Relaxed structures: I-42d CuBS2(101) on P4/ncc Sr3SiO5(110)

4 cells of CuBS2(101) on 1 of Sr3SiO5(110), with [010] along [1-10]; the film is strained by +4.8% and −1.9% in the plane and −0.4% along its normal. The learned potential PET-MAD placed the film on the substrate, for up to three pairs of terminations. DFT then relaxed up to 6 Å on each side of the interface, with the rest of the substrate held and the rest of the film rigid, and the same atoms of each slab alone.

The interface (40 B, 40 Cu, 80 O, 80 S, 16 Si and 48 Sr atoms), relaxed in r2SCAN+rVV10:
304
Lattice="9.7616 0 0 0 10.7872 0 0 0 56" pbc="T T F"
Sr 5.077 8.151 6.821
O 7.12 8.698 7.212
O 7.098 2.834 7.353
Sr 7.771 0.193 7.502
Sr 7.636 5.139 7.658
Sr 4.956 2.614 7.992
O 5.276 6.203 8.227
O 4.321 9.67 8.421
O 0.051 0.911 8.527
O 0.006 4.439 8.561
O 6.069 0.807 9.202
O 3.73 4.256 9.397
Si 4.945 5.325 9.591
Si 4.733 10.724 9.61
Sr 1.747 2.79 9.749
Sr 6.831 8.172 9.737
Sr 8.052 2.581 9.797
O 8.455 6.396 9.797
Si 0.106 0.001 9.873
O 3.62 1.11 9.889
O 6.244 4.34 9.874
Si 9.751 5.402 9.868
Sr 2.94 8.051 9.892
O 1.29 9.719 10.056
O 8.436 10.006 10.063
O 1.313 6.277 10.181
O 4.702 6.388 10.806
O 5.005 9.794 10.932
O 0.271 1.13 11.059
O 9.517 4.33 11.097
Sr 4.853 2.706 11.548
Sr 9.745 8.091 11.527
Sr 2.423 0.048 12.148
Sr 7.34 5.355 12.125
O 7.274 2.366 12.152
O 2.456 3 12.171
O 7.282 7.873 12.203
Sr 7.285 10.704 12.238
Sr 2.447 5.46 12.256
O 2.506 8.277 12.257
Sr 0 2.697 12.822
Sr 4.881 8.09 12.822
O 4.632 0.995 13.358
O 5.129 4.399 13.358
O 0.248 6.388 13.358
O 9.513 9.792 13.358
O 1.274 0.995 14.383
O 8.488 4.399 14.383
O 3.607 6.388 14.383
O 6.154 9.792 14.383
Si 0 0 14.631
Si 4.881 0 14.631
Sr 3.071 2.697 14.631
Sr 6.69 2.697 14.631
Si 0 5.394 14.631
Si 4.881 5.394 14.631
Sr 1.81 8.09 14.631
Sr 7.952 8.09 14.631
O 8.488 0.995 14.88
O 1.274 4.399 14.88
O 6.154 6.388 14.88
O 3.607 9.792 14.88
O 5.129 0.995 15.905
O 4.632 4.399 15.905
O 9.513 6.388 15.905
O 0.248 9.792 15.905
Sr 0 2.697 16.441
Sr 4.881 8.09 16.441
Sr 7.321 0.075 17.072
O 2.44 2.415 17.072
O 7.321 2.979 17.072
Sr 2.44 5.318 17.072
Sr 7.321 5.469 17.072
O 2.44 7.809 17.072
O 7.321 8.372 17.072
Sr 2.44 10.712 17.072
Sr 4.881 2.697 17.702
Sr 0 8.09 17.702
O 9.513 0.995 18.238
O 0.248 4.399 18.238
O 5.129 6.388 18.238
O 4.632 9.792 18.238
O 6.154 0.995 19.264
O 3.607 4.399 19.264
O 8.488 6.388 19.264
O 1.274 9.792 19.264
Si 0 0 19.512
Si 4.881 0 19.512
Sr 1.81 2.697 19.512
Sr 7.952 2.697 19.512
Si 0 5.394 19.512
Si 4.881 5.394 19.512
Sr 3.071 8.09 19.512
Sr 6.69 8.09 19.512
O 3.607 0.995 19.76
O 6.154 4.399 19.76
O 1.274 6.388 19.76
O 8.488 9.792 19.76
O 0.248 0.995 20.785
O 9.513 4.399 20.785
O 4.632 6.388 20.785
O 5.129 9.792 20.785
Sr 4.883 2.712 21.277
Sr 9.738 8.1 21.282
Sr 2.524 0.08 21.949
Sr 2.431 5.433 21.892
O 7.379 7.859 21.909
O 2.364 8.331 21.896
Sr 7.304 10.739 21.876
O 7.362 2.465 22.005
O 2.442 2.953 21.972
Sr 7.318 5.325 22.01
Sr 0.033 2.673 22.623
Sr 4.895 8.086 22.622
O 4.774 1.064 23.019
O 5.1 4.269 23.113
O 0.159 6.326 23.166
O 9.409 9.85 23.177
O 3.567 6.296 24.038
O 6.268 9.896 24.011
O 1.389 0.85 24.168
O 6.188 6.43 24.155
Sr 1.829 8.156 24.19
O 3.642 9.746 24.195
Sr 6.619 2.589 24.346
Si 4.955 5.406 24.284
Sr 7.869 8.102 24.267
Si 4.921 10.765 24.254
Sr 3.17 2.707 24.419
O 8.519 4.351 24.417
Si 9.757 0.025 24.459
Si 0.033 5.371 24.488
O 1.294 4.332 24.704
O 8.668 1.208 24.767
O 4.815 0.931 25.564
O 4.752 4.545 25.655
O 0.114 6.431 25.747
O 0.232 9.733 25.686
Sr 9.642 2.843 26.289
Sr 2.769 5.772 26.3
Sr 2.642 10.701 26.335
O 2.046 2.15 26.781
O 2.559 8.128 26.964
Sr 0.243 8.058 27.432
Cu 2.434 3.228 28.114
Cu 3.81 8.776 28.206
Cu 5.958 4.144 28.768
S 7.815 5.174 28.76
Cu 7.727 10.244 28.815
S 5.255 10.335 28.841
S 0.213 10.612 28.9
S 2.785 5.084 29.076
Cu 3.83 1.242 29.554
Cu 6.262 6.562 29.7
Cu 8.681 1.418 29.879
Cu 1.476 6.627 29.995
S 0.027 3.284 30.191
S 2.399 8.645 30.239
S 4.787 3.169 30.289
S 7.23 8.538 30.286
B 8.461 4.689 30.519
B 5.917 10.006 30.593
B 1.05 10.124 30.563
B 3.574 4.692 30.701
S 2.128 0.987 31.037
S 6.936 0.966 31.109
S 4.579 6.39 31.134
S 9.406 6.377 31.113
B 1.18 2.642 31.628
B 6.056 2.626 31.676
B 3.593 8.04 31.678
B 8.484 8.026 31.672
S 7.273 4.128 31.976
S 9.687 9.534 32.021
S 2.372 4.13 32.079
S 4.78 9.532 32.051
Cu 3.581 0.549 32.702
Cu 8.477 0.535 32.701
Cu 1.161 5.927 32.715
Cu 6.084 5.907 32.732
S 0.185 2.169 33.263
S 5.056 2.18 33.291
S 2.609 7.566 33.292
S 7.499 7.573 33.296
Cu 3.646 3.837 33.843
Cu 8.527 3.837 33.843
Cu 1.206 9.23 33.843
Cu 6.087 9.23 33.843
S 2.382 0.233 34.593
S 7.262 0.233 34.593
S 4.822 5.626 34.593
S 9.703 5.626 34.593
B 1.168 1.753 34.916
B 6.048 1.753 34.916
B 3.608 7.147 34.916
B 8.489 7.147 34.916
S 2.116 3.414 35.453
S 6.997 3.414 35.453
S 4.557 8.808 35.453
S 9.437 8.808 35.453
B 1.166 5.075 35.996
B 6.047 5.075 35.996
B 3.607 10.468 35.996
B 8.488 10.468 35.996
S 4.822 1.201 36.319
S 9.703 1.201 36.319
S 2.382 6.594 36.319
S 7.263 6.594 36.319
Cu 3.639 2.99 37.066
Cu 8.519 2.99 37.066
Cu 1.198 8.384 37.066
Cu 6.079 8.384 37.066
S 0.185 4.67 37.624
S 5.066 4.67 37.624
S 2.626 10.064 37.624
S 7.506 10.064 37.624
Cu 1.206 0.962 38.179
Cu 6.087 0.962 38.179
Cu 3.646 6.356 38.179
Cu 8.527 6.356 38.179
S 2.382 2.752 38.929
S 7.262 2.752 38.929
S 4.822 8.145 38.929
S 9.703 8.145 38.929
B 1.168 4.272 39.252
B 6.048 4.272 39.252
B 3.608 9.666 39.252
B 8.489 9.666 39.252
S 4.557 0.54 39.788
S 9.437 0.54 39.788
S 2.116 5.933 39.788
S 6.997 5.933 39.788
B 3.607 2.2 40.331
B 8.488 2.2 40.331
B 1.166 7.594 40.331
B 6.047 7.594 40.331
S 4.822 3.72 40.654
S 9.703 3.72 40.654
S 2.382 9.113 40.654
S 7.263 9.113 40.654
Cu 1.198 0.116 41.402
Cu 6.079 0.116 41.402
Cu 3.639 5.509 41.402
Cu 8.519 5.509 41.402
S 2.626 1.796 41.959
S 7.506 1.796 41.959
S 0.185 7.189 41.959
S 5.066 7.189 41.959
Cu 1.206 3.481 42.514
Cu 6.087 3.481 42.514
Cu 3.646 8.875 42.514
Cu 8.527 8.875 42.514
S 2.382 5.27 43.264
S 7.262 5.27 43.264
S 4.822 10.664 43.264
S 9.703 10.664 43.264
B 3.608 1.397 43.587
B 8.489 1.397 43.587
B 1.168 6.791 43.587
B 6.048 6.791 43.587
S 4.557 3.059 44.124
S 9.437 3.059 44.124
S 2.116 8.452 44.124
S 6.997 8.452 44.124
B 3.596 4.718 44.664
B 8.477 4.718 44.664
B 1.156 10.112 44.664
B 6.037 10.112 44.664
S 2.384 0.82 44.986
S 7.264 0.82 44.986
S 4.824 6.213 44.986
S 9.705 6.213 44.986
Cu 1.22 2.603 45.746
Cu 6.101 2.603 45.746
Cu 3.661 7.997 45.746
Cu 8.541 7.997 45.746
S 2.617 4.313 46.285
S 7.497 4.313 46.285
S 0.176 9.706 46.285
S 5.057 9.706 46.285
Cu 3.553 0.528 46.895
Cu 8.434 0.528 46.895
Cu 1.112 5.921 46.895
Cu 5.993 5.921 46.895
S 4.77 2.297 47.545
S 9.651 2.297 47.545
S 2.33 7.691 47.545
S 7.211 7.691 47.545
B 3.578 3.955 47.927
B 8.459 3.955 47.927
B 1.138 9.349 47.927
B 6.019 9.349 47.927
B 1.45 1.872 48.394
B 6.331 1.872 48.394
B 3.891 7.266 48.394
B 8.771 7.266 48.394
S 2.114 0.117 48.623
S 6.995 0.117 48.623
S 4.555 5.51 48.623
S 9.435 5.51 48.623
S 2.387 3.241 49.228
S 7.268 3.241 49.228
S 4.828 8.634 49.228
S 9.708 8.634 49.228

The strained slab of I-42d CuBS2(101) alone (40 B, 40 Cu and 80 S atoms), relaxed in r2SCAN+rVV10:
160
Lattice="9.7616 0 0 0 10.7872 0 0 0 33.6" pbc="T T F"
S 2.996 5.205 6.592
S 7.877 5.205 6.592
S 0.556 10.598 6.593
S 5.437 10.599 6.592
Cu 1.266 4.038 6.717
Cu 6.147 4.038 6.717
Cu 3.707 9.432 6.717
Cu 8.587 9.432 6.717
Cu 3.873 1.147 7.537
Cu 8.754 1.147 7.537
Cu 1.433 6.541 7.537
Cu 6.313 6.541 7.537
S 4.792 3.146 8.065
S 9.672 3.146 8.065
S 2.351 8.539 8.065
S 7.232 8.539 8.065
B 3.576 4.711 8.345
B 8.456 4.712 8.345
B 1.135 10.105 8.345
B 6.016 10.105 8.345
S 2.156 0.963 8.908
S 7.037 0.963 8.908
S 4.596 6.356 8.908
S 9.477 6.356 8.908
B 1.207 2.607 9.457
B 6.088 2.607 9.457
B 3.647 8 9.457
B 8.528 8 9.457
S 2.399 4.128 9.79
S 7.28 4.128 9.79
S 4.839 9.522 9.79
S 9.72 9.521 9.79
Cu 3.654 0.515 10.52
Cu 8.535 0.514 10.52
Cu 1.214 5.908 10.52
Cu 6.094 5.908 10.52
S 0.207 2.171 11.075
S 5.088 2.171 11.075
S 2.648 7.565 11.075
S 7.528 7.565 11.075
Cu 3.672 3.836 11.63
Cu 8.553 3.836 11.63
Cu 1.231 9.23 11.63
Cu 6.112 9.23 11.63
S 2.407 0.232 12.38
S 7.288 0.232 12.38
S 4.847 5.625 12.38
S 9.728 5.625 12.38
B 1.193 1.752 12.703
B 6.074 1.752 12.703
B 3.634 7.146 12.703
B 8.514 7.146 12.703
S 2.142 3.414 13.239
S 7.022 3.414 13.239
S 4.582 8.807 13.239
S 9.463 8.807 13.239
B 1.192 5.074 13.782
B 6.072 5.074 13.782
B 3.632 10.468 13.782
B 8.513 10.468 13.782
S 4.848 1.2 14.105
S 9.729 1.2 14.105
S 2.408 6.594 14.105
S 7.288 6.594 14.105
Cu 3.664 2.99 14.852
Cu 8.545 2.99 14.852
Cu 1.224 8.383 14.852
Cu 6.104 8.383 14.852
S 0.211 4.67 15.41
S 5.091 4.67 15.41
S 2.651 10.063 15.41
S 7.532 10.063 15.41
Cu 1.231 0.962 15.965
Cu 6.112 0.962 15.965
Cu 3.672 6.355 15.965
Cu 8.553 6.355 15.965
S 2.407 2.751 16.715
S 7.288 2.751 16.715
S 4.847 8.144 16.715
S 9.728 8.144 16.715
B 1.193 4.271 17.038
B 6.074 4.271 17.038
B 3.634 9.665 17.038
B 8.514 9.665 17.038
S 4.582 0.539 17.575
S 9.463 0.539 17.575
S 2.142 5.933 17.575
S 7.022 5.933 17.575
B 3.632 2.199 18.117
B 8.513 2.199 18.117
B 1.192 7.593 18.117
B 6.072 7.593 18.117
S 4.848 3.719 18.44
S 9.729 3.719 18.44
S 2.408 9.113 18.44
S 7.288 9.113 18.44
Cu 1.224 0.115 19.188
Cu 6.104 0.115 19.188
Cu 3.664 5.509 19.188
Cu 8.545 5.509 19.188
S 2.651 1.795 19.746
S 7.532 1.795 19.746
S 0.211 7.189 19.746
S 5.091 7.189 19.746
Cu 1.231 3.481 20.3
Cu 6.112 3.481 20.3
Cu 3.672 8.874 20.3
Cu 8.553 8.874 20.3
S 2.407 5.27 21.05
S 7.288 5.27 21.05
S 4.847 10.663 21.05
S 9.728 10.663 21.05
B 3.634 1.397 21.373
B 8.514 1.397 21.373
B 1.193 6.79 21.373
B 6.074 6.79 21.373
S 4.582 3.058 21.91
S 9.463 3.058 21.91
S 2.142 8.451 21.91
S 7.022 8.451 21.91
B 3.622 4.718 22.451
B 8.502 4.718 22.451
B 1.181 10.111 22.451
B 6.062 10.111 22.451
S 2.409 0.819 22.773
S 7.29 0.819 22.773
S 4.849 6.213 22.773
S 9.73 6.213 22.773
Cu 1.246 2.603 23.532
Cu 6.126 2.603 23.532
Cu 3.686 7.996 23.532
Cu 8.567 7.996 23.532
S 2.642 4.312 24.072
S 7.523 4.312 24.072
S 0.202 9.706 24.072
S 5.082 9.706 24.072
Cu 3.578 0.527 24.681
Cu 8.459 0.527 24.681
Cu 1.138 5.921 24.681
Cu 6.019 5.921 24.681
S 4.796 2.296 25.331
S 9.677 2.296 25.331
S 2.355 7.69 25.331
S 7.236 7.69 25.331
B 3.604 3.955 25.714
B 8.485 3.955 25.714
B 1.163 9.348 25.714
B 6.044 9.348 25.714
B 1.476 1.871 26.18
B 6.356 1.871 26.18
B 3.916 7.265 26.18
B 8.797 7.265 26.18
S 2.14 0.116 26.409
S 7.021 0.116 26.409
S 4.58 5.51 26.409
S 9.461 5.51 26.409
S 2.413 3.24 27.015
S 7.293 3.24 27.015
S 4.853 8.634 27.015
S 9.734 8.634 27.015
